Relaxed surfaces of Ti33N36Al (P4mm)

Miller indices refer to the conventional cell with roughly a = 4.2 Å, c = 39.3 Å. A slab's termination, or an adsorbate's site, needn't be the most stable one. Unless it was free, the lattice is the bulk crystal's, which may come from another functional.

A (001) slab (1 Al, 36 N and 33 Ti atoms), relaxed in r2SCAN with the first 55 atoms held:
70
Lattice="4.2153 0 0 0 4.2153 0 0 0 51.8654" pbc="T T F"
N 0 0 12.712
Ti 2.108 0 12.686
Ti 0 2.108 12.686
N 2.108 2.108 12.673
Ti 0 0 14.842
N 2.108 0 14.816
N 0 2.108 14.816
Ti 2.108 2.108 14.786
N 0 0 16.927
Ti 2.108 0 16.942
Ti 0 2.108 16.942
N 2.108 2.108 16.927
Ti 0 0 19.017
N 2.108 0 19.059
N 0 2.108 19.059
Ti 2.108 2.108 19.069
N 0 0 21.168
Ti 2.108 0 21.174
Ti 0 2.108 21.174
N 2.108 2.108 21.174
Ti 0 0 23.313
N 2.108 0 23.29
N 0 2.108 23.29
Ti 2.108 2.108 23.276
N 0 0 25.42
Ti 2.108 0 25.406
Ti 0 2.108 25.406
N 2.108 2.108 25.407
Ti 0 0 27.526
N 2.108 0 27.528
N 0 2.108 27.528
Ti 2.108 2.108 27.542
N 0 0 29.638
Ti 2.108 0 29.652
Ti 0 2.108 29.652
N 2.108 2.108 29.658
Ti 0 0 31.759
N 2.108 0 31.772
N 0 2.108 31.772
Ti 2.108 2.108 31.763
N 0 0 33.899
Ti 2.108 0 33.89
Ti 0 2.108 33.89
N 2.108 2.108 33.873
Ti 0 0 36.032
N 2.108 0 36.005
N 0 2.108 36.005
Ti 2.108 2.108 35.986
N 0 0 38.118
Ti 2.108 0 38.122
Ti 0 2.108 38.122
N 2.108 2.108 38.143
Ti 0 0 40.203
N 2.108 0 40.237
N 0 2.108 40.237
N 0 0 7.29
N 0 0 8.394
Ti 0 0 10.613
N 2.108 0 10.551
N 0 2.108 10.551
Ti 2.108 2.108 10.697
Ti 2.108 2.108 40.305
Ti 2.108 0 42.326
Ti 0 2.108 42.326
N 0 0 42.448
N 2.108 2.108 42.376
Ti 2.108 2.108 44.344
Al 0 0 44.403
N 2.108 0 44.522
N 0 2.108 44.522

A (001) slab (1 Al, 36 N and 33 Ti atoms), relaxed in r2SCAN with the first 56 atoms held:
70
Lattice="4.2153 0 0 0 4.2153 0 0 0 51.8131" pbc="T T F"
Ti 0 0 11.631
N 2.108 0 11.605
N 0 2.108 11.605
Ti 2.108 2.108 11.575
N 0 0 13.716
Ti 2.108 0 13.73
Ti 0 2.108 13.73
N 2.108 2.108 13.716
Ti 0 0 15.806
N 2.108 0 15.848
N 0 2.108 15.848
Ti 2.108 2.108 15.858
N 0 0 17.957
Ti 2.108 0 17.963
Ti 0 2.108 17.963
N 2.108 2.108 17.963
Ti 0 0 20.102
N 2.108 0 20.079
N 0 2.108 20.079
Ti 2.108 2.108 20.065
N 0 0 22.209
Ti 2.108 0 22.195
Ti 0 2.108 22.195
N 2.108 2.108 22.196
Ti 0 0 24.315
N 2.108 0 24.317
N 0 2.108 24.317
Ti 2.108 2.108 24.331
N 0 0 26.427
Ti 2.108 0 26.441
Ti 0 2.108 26.441
N 2.108 2.108 26.447
Ti 0 0 28.548
N 2.108 0 28.56
N 0 2.108 28.56
Ti 2.108 2.108 28.552
N 0 0 30.688
Ti 2.108 0 30.679
Ti 0 2.108 30.679
N 2.108 2.108 30.662
Ti 0 0 32.821
N 2.108 0 32.794
N 0 2.108 32.794
Ti 2.108 2.108 32.775
N 0 0 34.907
Ti 2.108 0 34.911
Ti 0 2.108 34.911
N 2.108 2.108 34.932
Ti 0 0 36.992
N 2.108 0 37.026
N 0 2.108 37.026
Ti 2.108 2.108 37.088
Ti 2.108 0 39.135
Ti 0 2.108 39.135
N 0 0 39.232
N 2.108 2.108 39.154
N 2.108 0 7.315
N 0 2.108 7.315
Ti 0 0 7.483
Ti 2.108 2.108 7.485
N 0 0 9.48
Ti 2.108 0 9.5
Ti 0 2.108 9.5
N 2.108 2.108 9.472
Ti 2.108 2.108 41.117
Al 0 0 41.25
N 2.108 0 41.297
N 0 2.108 41.297
N 0 0 43.415
N 0 0 44.515
